Relaxed structures: P21/m ZrSe3(101) on C2221 BaNb2O6(021)

2 cells of ZrSe3(101) on 1 of BaNb2O6(021), with [010] along [100]; the film is strained by +3.5% and +3.0% in the plane and −2.4% along its normal. The learned potential PET-MAD placed the film on the substrate, for up to three pairs of terminations. DFT then relaxed up to 6 Å on each side of the interface, with the rest of the substrate held and the rest of the film rigid, and the same atoms of each slab alone.

The interface (16 Ba, 32 Nb, 96 O, 60 Se and 20 Zr atoms), relaxed in r2SCAN+rVV10:
224
Lattice="7.7481 0 0 -3.8741 11.9725 0 0 0 57.6" pbc="T T F"
O 5.537 0.828 7.126
O -2.101 6.919 7.338
O 2.097 7.098 7.434
Ba 3.909 8.933 7.57
Ba 3.977 2.82 8.07
O -3.701 11.83 8.315
Nb 6.024 0.117 8.674
O 1.816 10.146 8.729
O 3.718 0.358 8.94
O -1.725 10.056 8.869
Nb -1.945 6.274 8.979
O -0.006 6.034 9.077
Nb 1.875 6.394 9.05
Nb 1.922 0.054 9.255
O 5.492 4.417 9.34
O 2.305 4.535 9.444
O 3.922 6.634 9.402
O 6.097 1.84 9.626
O 1.598 1.937 9.551
O 3.921 9.239 10.301
O 1.68 7.598 10.547
O -1.617 7.484 10.584
Nb -1.954 9.358 10.655
Nb 1.857 9.671 10.668
O 3.867 2.821 10.9
Nb 6.012 3.237 10.918
Nb 2.042 3.261 10.936
O 2.165 11.517 10.892
O 0.015 3.798 10.98
O -2.111 11.516 11.018
O 0.011 9.773 11.068
Ba 3.848 6.767 12.095
O 1.715 2.061 12.478
O 6.068 2.053 12.487
O 2.195 4.577 12.494
O 5.56 4.559 12.456
O -2.389 9.375 12.54
O 2.424 9.407 12.547
Ba 3.932 0.357 12.558
Ba 0.003 6.324 12.555
Ba 0 0.072 13.062
O -0.004 8.934 13.94
Nb 5.936 3.406 14.04
O 2.186 7.163 14.049
O 3.878 2.875 14.063
Nb 2.086 3.34 14.065
O -0.008 3.86 14.07
O -2.19 7.15 14.075
Nb 1.788 9.159 14.347
Nb -2.062 9.168 14.417
O -1.646 11.094 14.655
O 1.646 11.099 14.658
O 3.882 9.411 14.802
O 1.457 1.831 15.138
O 6.247 1.831 15.138
O 0.008 6.224 15.475
O 2.228 4.54 15.622
O 5.52 4.535 15.619
Nb -2.085 6.476 15.93
Nb 1.812 6.466 15.86
Nb 2.085 0.322 16.212
Nb 5.936 0.256 16.237
O 3.879 0.787 16.214
O -1.688 8.472 16.228
O 1.685 8.485 16.201
O 3.866 11.775 16.207
O 3.87 6.7 16.337
Ba 0 3.59 17.215
Ba 3.874 9.266 17.735
O -1.685 10.987 17.689
O 1.688 10.97 17.713
O 1.688 1.537 17.823
O 6.064 1.52 17.847
Ba 3.874 3.241 17.801
O -1.457 6.254 17.768
O 1.501 6.254 17.768
Ba 0 8.918 18.322
O 3.87 5.807 19.199
Nb 5.96 0.213 19.325
Nb 2.062 0.279 19.3
O 3.866 0.733 19.329
O 1.685 4.023 19.335
O 6.06 4.036 19.308
O 3.878 11.72 19.322
Nb 5.663 6.032 19.606
Nb 1.812 6.041 19.677
O -2.228 7.973 19.917
O 2.228 7.968 19.914
O 0.008 6.284 20.061
O -1.502 10.677 20.398
O 1.457 10.677 20.398
O 3.882 3.097 20.734
O 1.646 1.408 20.878
O 6.102 1.413 20.881
Nb 5.686 3.339 21.119
Nb 1.788 3.349 21.189
O 2.186 5.345 21.487
O 5.558 5.358 21.461
O -0.008 8.648 21.466
Nb -1.812 9.101 21.496
Nb 2.085 9.168 21.471
O 3.878 9.633 21.473
O -0.004 3.573 21.597
Ba 3.874 0.463 22.474
O 2.399 3.189 23.03
O 5.354 3.252 23
Ba -0.011 6.137 22.968
O -2.179 7.848 23.022
O 2.183 7.883 22.985
Ba -0.031 0.113 23.095
O -1.689 10.368 23.114
O 1.68 10.402 23.074
Ba 3.883 5.751 23.542
O -0.008 2.802 24.436
O 2.204 0.97 24.471
O 5.602 1.016 24.551
O 0.007 8.534 24.562
Nb -1.777 9.073 24.61
Nb 1.972 9.185 24.594
O 3.851 9.464 24.626
Nb 5.682 2.882 24.896
Nb 1.772 3.101 24.872
O 3.853 3.242 25.241
O 6.053 4.934 25.183
O 1.629 5.001 25.171
O 1.679 10.547 25.89
O -2.317 7.75 26.027
O -1.604 10.443 25.965
O 0.152 0.119 26.149
O 2.204 7.831 26.124
Nb 1.99 0.391 26.204
O 3.796 5.65 26.548
O 1.73 2.336 26.647
Nb 5.717 0.397 26.701
Nb -1.857 6.025 26.723
O 5.99 2.37 26.753
Nb 1.973 6.075 26.824
O -0.022 6.293 26.815
O 3.801 0.586 27.067
Ba 3.803 9.599 27.411
Ba 3.834 3.207 28.078
O 2.559 11.966 28.237
O 5.597 5.295 28.445
O 1.921 5.228 28.503
Se 3.626 7.431 29.747
Se -0.155 7.514 29.74
Se -1.983 10.466 29.738
Se 1.573 10.019 29.856
Se -0.453 3.639 30.442
Zr 5.783 5.853 30.48
Zr 1.73 5.627 30.608
Se 2.938 3.26 31.152
Zr 3.56 9.554 31.63
Se 1.659 11.635 31.556
Zr -0.262 9.575 31.708
Se -2.318 11.552 31.769
Se 3.873 5.062 32.334
Se -0.178 4.871 32.42
Se -2.23 7.912 32.646
Se 1.66 7.907 32.711
Se 1.657 1.437 34.034
Se 5.532 1.414 34.034
Se -0.275 10.299 34.393
Se 3.588 10.289 34.366
Se -0.283 6.7 35.414
Se 3.591 6.7 35.414
Zr -2.219 8.662 35.482
Zr 1.655 8.662 35.482
Zr 3.597 0.749 35.922
Zr 7.471 0.749 35.922
Se 1.67 2.708 35.998
Se 5.544 2.708 35.998
Se -2.216 11.11 37.056
Se 1.658 11.11 37.056
Se -0.277 7.971 37.384
Se 3.597 7.971 37.384
Se 1.646 4.665 38.347
Se 5.52 4.665 38.347
Se -0.277 1.523 38.675
Se 3.597 1.523 38.675
Se -0.283 9.924 39.738
Se 3.591 9.924 39.738
Zr -2.219 11.886 39.807
Zr 1.655 11.886 39.807
Zr -0.277 3.974 40.247
Zr 3.597 3.974 40.247
Se 1.67 5.932 40.323
Se 5.544 5.932 40.323
Se 1.658 2.362 41.38
Se 5.532 2.362 41.38
Se -0.277 11.195 41.709
Se 3.597 11.195 41.709
Se -2.228 7.889 42.672
Se 1.646 7.889 42.672
Se -0.277 4.747 42.999
Se 3.597 4.747 42.999
Se -0.283 1.176 44.063
Se 3.591 1.176 44.063
Zr 1.655 3.138 44.132
Zr 5.529 3.138 44.132
Zr -0.277 7.198 44.571
Zr 3.597 7.198 44.571
Se -2.204 9.156 44.648
Se 1.67 9.156 44.648
Se 1.66 5.585 45.72
Se 5.534 5.585 45.72
Se -0.276 2.488 46.007
Se 3.598 2.488 46.007
Se -2.218 11.162 47.047
Se 1.656 11.162 47.047
Se -0.276 7.968 47.287
Se 3.598 7.968 47.287
Zr 1.656 6.438 48.523
Zr 5.53 6.438 48.523
Se -0.281 4.45 48.579
Se 3.593 4.45 48.579
Zr -0.28 10.238 48.819
Zr 3.594 10.238 48.819
Se 1.654 0.276 49.136
Se 5.528 0.276 49.136
Se -2.214 8.858 50.082
Se 1.66 8.858 50.082
Se -0.276 5.905 50.418
Se 3.598 5.905 50.418

The strained slab of P21/m ZrSe3(101) alone (60 Se and 20 Zr atoms), relaxed in r2SCAN+rVV10:
80
Lattice="7.7481 0 0 -3.8741 11.9725 0 0 0 34.56" pbc="T T F"
Se -2.211 9.969 6.907
Se 1.664 9.964 6.905
Se -0.279 7.064 7.208
Se 3.594 7.062 7.209
Se -0.289 3.66 8.148
Se 3.582 3.661 8.153
Zr 1.651 5.675 8.477
Zr 5.527 5.673 8.477
Se -2.228 11.427 8.744
Se 1.646 11.428 8.746
Zr -0.282 9.444 8.801
Zr 3.593 9.444 8.801
Se -2.217 7.92 10.04
Se 1.656 7.921 10.04
Se -0.276 4.725 10.242
Se 3.599 4.733 10.245
Se 1.66 1.432 11.295
Se 5.534 1.439 11.3
Se -0.282 10.317 11.585
Se 3.594 10.317 11.585
Se -0.283 6.739 12.67
Se 3.591 6.739 12.67
Zr -2.22 8.701 12.738
Zr 1.654 8.701 12.738
Zr 3.597 0.788 13.178
Zr 7.471 0.788 13.178
Se 1.669 2.747 13.255
Se 5.543 2.747 13.255
Se -2.217 11.149 14.312
Se 1.657 11.149 14.312
Se -0.278 8.01 14.641
Se 3.597 8.01 14.641
Se 1.646 4.704 15.603
Se 5.52 4.704 15.603
Se -0.278 1.562 15.931
Se 3.596 1.562 15.931
Se -0.283 9.963 16.994
Se 3.591 9.963 16.994
Zr -2.22 11.925 17.063
Zr 1.654 11.925 17.063
Zr -0.277 4.013 17.503
Zr 3.597 4.013 17.503
Se 1.669 5.971 17.579
Se 5.543 5.971 17.579
Se 1.657 2.401 18.637
Se 5.532 2.401 18.637
Se -0.278 11.234 18.965
Se 3.597 11.234 18.965
Se -2.228 7.928 19.928
Se 1.646 7.928 19.928
Se -0.278 4.786 20.256
Se 3.596 4.786 20.256
Se -0.283 1.215 21.319
Se 3.591 1.215 21.319
Zr 1.654 3.177 21.388
Zr 5.528 3.177 21.388
Zr -0.277 7.237 21.828
Zr 3.597 7.237 21.828
Se -2.205 9.195 21.904
Se 1.669 9.195 21.904
Se 1.66 5.624 22.976
Se 5.534 5.624 22.976
Se -0.277 2.527 23.263
Se 3.597 2.527 23.263
Se -2.218 11.201 24.304
Se 1.656 11.201 24.304
Se -0.277 8.007 24.543
Se 3.597 8.007 24.543
Se -0.282 4.489 25.836
Se 3.592 4.489 25.836
Zr 1.655 6.477 25.78
Zr 5.529 6.477 25.78
Zr -0.281 10.277 26.075
Zr 3.593 10.277 26.075
Se 1.654 0.315 26.393
Se 5.528 0.315 26.393
Se -2.215 8.897 27.339
Se 1.659 8.897 27.339
Se -0.277 5.944 27.674
Se 3.598 5.944 27.674

The interface (16 Ba, 32 Nb, 96 O, 60 Se and 20 Zr atoms), relaxed in r2SCAN+rVV10:
224
Lattice="7.7481 0 0 -3.8741 11.9725 0 0 0 60.48" pbc="T T F"
O 5.537 0.828 6.686
O -2.101 6.919 6.899
O 2.097 7.098 6.994
Ba 3.909 8.933 7.13
Ba 3.977 2.82 7.63
O -3.701 11.83 7.876
Nb 6.024 0.117 8.234
O 1.816 10.146 8.29
O -1.725 10.056 8.429
O 3.718 0.358 8.5
Nb -1.945 6.274 8.54
O -0.006 6.034 8.637
Nb 1.875 6.394 8.611
Nb 1.922 0.054 8.815
O 5.492 4.417 8.901
O 2.305 4.535 9.004
O 3.922 6.634 8.962
O 1.598 1.937 9.111
O 6.097 1.84 9.187
O 3.921 9.239 9.861
O -1.617 7.484 10.144
O 1.68 7.598 10.108
Nb -1.954 9.358 10.216
Nb 1.857 9.671 10.228
O 3.867 2.821 10.461
Nb 6.012 3.237 10.479
Nb 2.042 3.261 10.497
O 0.015 3.798 10.541
O 2.165 11.517 10.453
O 0.011 9.773 10.629
O -2.111 11.516 10.578
Ba 3.848 6.767 11.656
O 1.715 2.061 12.039
O 6.068 2.053 12.047
O 5.56 4.559 12.016
Ba 3.932 0.357 12.119
O 2.195 4.577 12.055
Ba 0.003 6.324 12.115
O -2.389 9.375 12.101
O 2.424 9.407 12.108
Ba 0 0.072 12.623
O -0.004 8.934 13.5
O 3.878 2.875 13.623
Nb 2.086 3.34 13.626
Nb 5.936 3.406 13.601
O -0.008 3.86 13.63
O -2.19 7.15 13.636
O 2.186 7.163 13.61
Nb 1.788 9.159 13.907
Nb -2.062 9.168 13.978
O -1.646 11.094 14.216
O 1.646 11.099 14.219
O 3.882 9.411 14.362
O 1.457 1.831 14.699
O 6.247 1.831 14.699
O 0.008 6.224 15.036
O 2.228 4.54 15.182
O 5.52 4.535 15.179
Nb 1.812 6.466 15.42
Nb -2.085 6.476 15.491
Nb 2.085 0.322 15.772
Nb 5.936 0.256 15.797
O 3.879 0.787 15.775
O -1.688 8.472 15.788
O 1.685 8.485 15.762
O 3.866 11.775 15.768
O 3.87 6.7 15.898
Ba 0 3.59 16.775
O -1.685 10.987 17.25
O -1.457 6.254 17.329
O 1.501 6.254 17.329
Ba 3.874 9.266 17.296
O 1.688 10.97 17.274
O 1.688 1.537 17.383
O 6.064 1.52 17.407
Ba 3.874 3.241 17.361
Ba 0 8.918 17.882
O 3.87 5.807 18.759
Nb 5.96 0.213 18.885
Nb 2.062 0.279 18.86
O 3.866 0.733 18.889
O 1.685 4.023 18.895
O 6.06 4.036 18.869
O 3.878 11.72 18.883
Nb 1.812 6.041 19.237
Nb 5.663 6.032 19.167
O -2.228 7.973 19.478
O 2.228 7.968 19.475
O 0.008 6.284 19.621
O -1.502 10.677 19.958
O 1.457 10.677 19.958
O 3.882 3.097 20.295
O 1.646 1.408 20.439
O 6.102 1.413 20.442
Nb 1.788 3.349 20.75
Nb 5.686 3.339 20.679
O 2.186 5.345 21.047
O 5.558 5.358 21.021
O -0.008 8.648 21.027
Nb 2.085 9.168 21.031
O 3.878 9.633 21.034
Nb -1.812 9.101 21.056
O -0.004 3.573 21.157
Ba 3.874 0.463 22.034
Ba -0.028 0.148 22.541
Ba -0.008 6.191 22.519
O 2.426 3.103 22.567
O 5.367 3.142 22.562
O -2.176 7.896 22.601
O 2.205 7.938 22.585
O -1.691 10.415 22.636
O 1.696 10.457 22.604
Ba 3.904 5.726 23.047
O -0.027 2.716 24.012
O 2.107 0.942 24.09
O 0.031 8.681 24.13
O 5.58 0.95 24.188
Nb -1.753 9.162 24.181
Nb 2.032 9.304 24.155
O 3.866 9.689 24.188
Nb 1.749 3.073 24.394
Nb 5.669 2.789 24.486
O 1.613 4.994 24.532
O 6.108 4.877 24.618
O 3.853 3.209 24.811
O -2.348 7.85 25.506
O 1.672 10.608 25.52
O 2.314 7.961 25.644
O -1.613 10.514 25.58
O 3.83 5.737 25.841
Nb 1.969 0.44 25.867
Nb -1.873 6.041 26.084
Nb 1.931 6.158 26.129
O -0.006 6.469 26.129
O 0.169 0.147 26.194
O 1.737 2.431 26.205
O 5.932 2.298 26.401
Nb 5.631 0.343 26.478
O 3.707 0.63 26.796
Ba 3.83 9.61 27.107
Ba 3.803 3.456 27.601
O 5.699 5.267 27.73
O 2.035 5.481 27.8
O 2.211 11.65 28.035
Se -2.359 7.306 29.048
Se 1.52 7.643 29.071
Se -2.49 9.262 30.509
Se 1.39 9.324 30.763
Zr -0.449 7.327 31.058
Zr 3.37 7.34 31.074
Se 1.429 5.68 31.975
Se 5.305 5.729 32.028
Se -2.449 11.176 33.229
Se 1.427 11.238 33.242
Se -0.521 8.219 33.62
Se 3.366 8.225 33.632
Se -0.512 4.602 34.649
Se 3.349 4.603 34.648
Zr 1.42 6.569 34.712
Zr 5.295 6.563 34.726
Se 1.424 0.642 35.087
Se 5.295 0.639 35.148
Zr -0.512 10.633 35.146
Zr 3.361 10.635 35.147
Se -2.452 9.033 36.28
Se 1.422 9.033 36.28
Se -0.513 5.894 36.609
Se 3.361 5.894 36.609
Se 1.41 2.588 37.571
Se 5.284 2.588 37.571
Se -0.513 11.419 37.899
Se 3.361 11.419 37.899
Se -0.519 7.847 38.963
Se 3.355 7.847 38.963
Zr -2.456 9.809 39.031
Zr 1.419 9.809 39.031
Zr -0.513 1.897 39.471
Zr 3.361 1.897 39.471
Se 1.434 3.855 39.548
Se 5.308 3.855 39.548
Se 1.422 0.285 40.605
Se 5.296 0.285 40.605
Se -0.513 9.118 40.933
Se 3.361 9.118 40.933
Se 1.41 5.812 41.896
Se 5.284 5.812 41.896
Se -0.513 2.671 42.224
Se 3.361 2.671 42.224
Se -0.519 11.072 43.287
Se 3.355 11.072 43.287
Zr 1.419 1.061 43.356
Zr 5.293 1.061 43.356
Zr -0.513 5.121 43.796
Zr 3.361 5.121 43.796
Se 1.434 7.079 43.872
Se 5.308 7.079 43.872
Se 1.422 3.509 44.929
Se 5.296 3.509 44.929
Se 3.361 0.37 45.258
Se 7.235 0.37 45.258
Se -2.464 9.037 46.221
Se 1.41 9.037 46.221
Se -0.513 5.895 46.548
Se 3.361 5.895 46.548
Se -0.516 2.313 47.749
Se 3.358 2.313 47.749
Zr 1.417 4.303 47.682
Zr 5.291 4.303 47.682
Zr -0.517 8.391 48.113
Zr 3.357 8.391 48.113
Se -2.449 10.359 48.158
Se 1.425 10.359 48.158
Se 1.421 6.744 49.206
Se 5.295 6.744 49.206
Se -0.516 3.754 49.592
Se 3.358 3.754 49.592
Se -0.514 9.229 50.833
Se 3.36 9.229 50.833
Zr -2.454 7.617 51.793
Zr 1.421 7.617 51.793
Se -0.517 5.671 52.21
Se 3.357 5.671 52.21
Se -0.513 7.399 53.806
Se 3.361 7.399 53.806

The strained slab of P21/m ZrSe3(101) alone (60 Se and 20 Zr atoms), relaxed in r2SCAN+rVV10:
80
Lattice="7.7481 0 0 -3.8741 11.9725 0 0 0 38.4" pbc="T T F"
Se 1.416 7.558 6.808
Se 5.29 7.558 6.808
Se -2.458 9.284 8.401
Se 1.416 9.284 8.401
Zr -0.521 7.333 8.831
Zr 3.353 7.333 8.831
Se 1.416 5.724 9.79
Se 5.29 5.724 9.79
Se -2.461 11.193 11.027
Se 1.413 11.193 11.027
Se -0.522 8.235 11.402
Se 3.352 8.235 11.402
Se -0.522 4.615 12.44
Se 3.352 4.615 12.44
Zr 1.415 6.581 12.501
Zr 5.289 6.581 12.501
Se 1.416 0.661 12.879
Se 5.29 0.661 12.879
Zr -0.522 10.644 12.933
Zr 3.352 10.644 12.933
Se -2.46 9.052 14.066
Se 1.414 9.052 14.066
Se -0.521 5.913 14.394
Se 3.353 5.913 14.394
Se 1.402 2.607 15.357
Se 5.276 2.607 15.357
Se -0.521 11.438 15.685
Se 3.353 11.438 15.685
Se -0.527 7.866 16.748
Se 3.347 7.866 16.748
Zr -2.464 9.828 16.817
Zr 1.41 9.828 16.817
Zr -0.521 1.915 17.257
Zr 3.353 1.915 17.257
Se 1.426 3.874 17.333
Se 5.3 3.874 17.333
Se 1.414 0.304 18.39
Se 5.288 0.304 18.39
Se -0.521 9.137 18.719
Se 3.353 9.137 18.719
Se 1.402 5.831 19.682
Se 5.276 5.831 19.682
Se -0.521 2.689 20.009
Se 3.353 2.689 20.009
Zr 1.411 1.08 21.142
Zr 5.285 1.08 21.142
Se -0.527 11.09 21.073
Se 3.347 11.09 21.073
Zr -0.521 5.14 21.581
Zr 3.353 5.14 21.581
Se 1.426 7.098 21.658
Se 5.3 7.098 21.658
Se 1.414 3.528 22.715
Se 5.288 3.528 22.715
Se 3.353 0.389 23.044
Se 7.227 0.389 23.044
Se -2.472 9.055 24.006
Se 1.402 9.055 24.006
Se -0.521 5.914 24.334
Se 3.353 5.914 24.334
Se -0.524 2.332 25.534
Se 3.35 2.332 25.534
Zr 1.409 4.322 25.468
Zr 5.283 4.322 25.468
Zr -0.525 8.41 25.898
Zr 3.349 8.41 25.898
Se -2.457 10.377 25.943
Se 1.417 10.377 25.943
Se 1.413 6.763 26.991
Se 5.287 6.763 26.991
Se -0.524 3.773 27.377
Se 3.35 3.773 27.377
Se -0.522 9.248 28.619
Se 3.352 9.248 28.619
Zr -2.462 7.636 29.579
Zr 1.412 7.636 29.579
Se -0.525 5.689 29.995
Se 3.349 5.689 29.995
Se -0.521 7.418 31.592
Se 3.353 7.418 31.592
